Relaxed structures: Cmc21 Cs2S3(110) on Fd-3m Ge(111)

1 cell of Cs2S3(110) on 4 of Ge(111), with [1-10] along [1-21]; the film is strained by +3.6% and +0.2% in the plane and −1.2% along its normal. The learned potential PET-MAD placed the film on the substrate, for up to three pairs of terminations. DFT then relaxed up to 6 Å on each side of the interface, with the rest of the substrate held and the rest of the film rigid, and the same atoms of each slab alone.

The interface (12 Cs, 56 Ge, 4 H and 18 S atoms), relaxed in r2SCAN+rVV10:
90
Lattice="0 6.9296 0 -8.0016 0 0 0 0 56" pbc="T T F"
H -5.991 1.156 7.215
H -1.99 1.156 7.215
H -7.991 4.621 7.215
H -3.99 4.621 7.215
Ge -5.992 1.157 8.757
Ge -1.992 1.157 8.757
Ge -7.993 4.622 8.757
Ge -3.992 4.622 8.757
Ge -7.994 2.312 9.536
Ge -3.993 2.312 9.536
Ge -5.993 5.776 9.536
Ge -1.992 5.776 9.536
Ge -7.994 2.311 11.981
Ge -3.993 2.311 11.981
Ge -5.994 5.775 11.981
Ge -1.993 5.775 11.981
Ge -7.995 0.001 12.803
Ge -3.994 0.001 12.803
Ge -5.994 3.465 12.803
Ge -1.994 3.465 12.803
Ge -4.001 0 15.252
Ge 0 0 15.252
Ge -6.001 3.465 15.252
Ge -2 3.465 15.252
Ge -6.001 1.155 16.069
Ge -2 1.155 16.069
Ge -4.001 4.62 16.069
Ge 0 4.62 16.069
Ge -6.001 1.155 18.519
Ge -2 1.155 18.519
Ge -4.001 4.62 18.519
Ge 0 4.62 18.519
Ge -4.001 2.31 19.336
Ge 0 2.31 19.336
Ge -6.001 5.775 19.336
Ge -2 5.775 19.336
Ge -4.001 2.31 21.786
Ge 0 2.31 21.786
Ge -6.001 5.775 21.786
Ge -2 5.775 21.786
Ge -4.001 0 22.602
Ge 0 0 22.602
Ge -6.001 3.465 22.602
Ge -2 3.465 22.602
Ge -2.008 3.472 25.049
Ge -7.995 0.003 25.059
Ge -4.019 0.019 25.053
Ge -6.034 3.448 25.069
Ge -2.003 1.155 25.845
Ge -4.019 4.623 25.824
Ge -6.011 1.144 25.932
Ge -0.034 4.629 25.915
Ge -1.863 1.146 28.321
Ge -4.112 4.609 28.303
Ge -6.127 0.994 28.391
Ge -7.802 4.428 28.437
Ge -1.898 5.62 28.481
Ge -4.046 2.203 28.947
Ge -7.96 2.192 29.526
Ge -5.987 5.723 29.542
S -4.03 2.854 31.238
Cs -2.98 6.414 31.645
S -5.32 1.746 32.502
Cs -0.871 2.856 33.038
S -0.181 6.33 33.587
S -4.226 1.347 34.22
Cs -5.178 4.741 34.365
S -1.363 5.604 35.145
S -0.214 4.193 36.183
Cs -6.979 0.783 36.484
Cs -2.968 2.111 37.368
S -4.233 5.577 37.657
S -5.404 4.212 38.726
Cs -1.148 5.183 39.38
S -0.22 1.768 39.701
S -4.266 3.572 40.348
Cs -5.16 0.132 40.661
S -1.398 1.094 41.287
S -0.263 6.662 42.385
Cs -6.979 3.152 42.691
Cs -2.968 4.48 43.575
S -4.233 1.016 43.864
S -5.413 6.589 44.938
Cs -1.13 0.505 45.668
S -0.192 3.968 45.828
S -4.294 5.931 46.576
Cs -4.975 2.464 46.921
S -1.263 3.343 47.506
S -0.026 2.196 48.707
Cs -7.161 5.642 48.733

The strained slab of Cmc21 Cs2S3(110) alone (12 Cs and 18 S atoms), relaxed in r2SCAN+rVV10:
30
Lattice="0 6.9296 0 -8.0016 0 0 0 0 30.72" pbc="T T F"
S -4.099 3.035 6.702
Cs -3.223 6.509 6.693
S -5.331 1.865 7.89
Cs -1.012 2.77 8.433
S -0.334 6.239 8.794
S -4.25 1.258 9.57
Cs -5.182 4.709 9.729
S -1.467 5.56 10.413
S -0.284 4.201 11.481
Cs -7.039 0.723 11.814
Cs -3.027 2.051 12.699
S -4.292 5.516 12.987
S -5.463 4.151 14.056
Cs -1.207 5.123 14.711
S -0.279 1.708 15.031
S -4.326 3.511 15.679
Cs -5.22 0.072 15.991
S -1.457 1.033 16.617
S -0.322 6.602 17.715
Cs -7.039 3.092 18.021
Cs -3.027 4.42 18.906
S -4.292 0.956 19.194
S -5.472 6.529 20.268
Cs -1.189 0.445 20.998
S -0.252 3.908 21.158
S -4.354 5.871 21.907
Cs -5.034 2.404 22.251
S -1.322 3.282 22.837
S -0.086 2.136 24.037
Cs -7.22 5.582 24.063
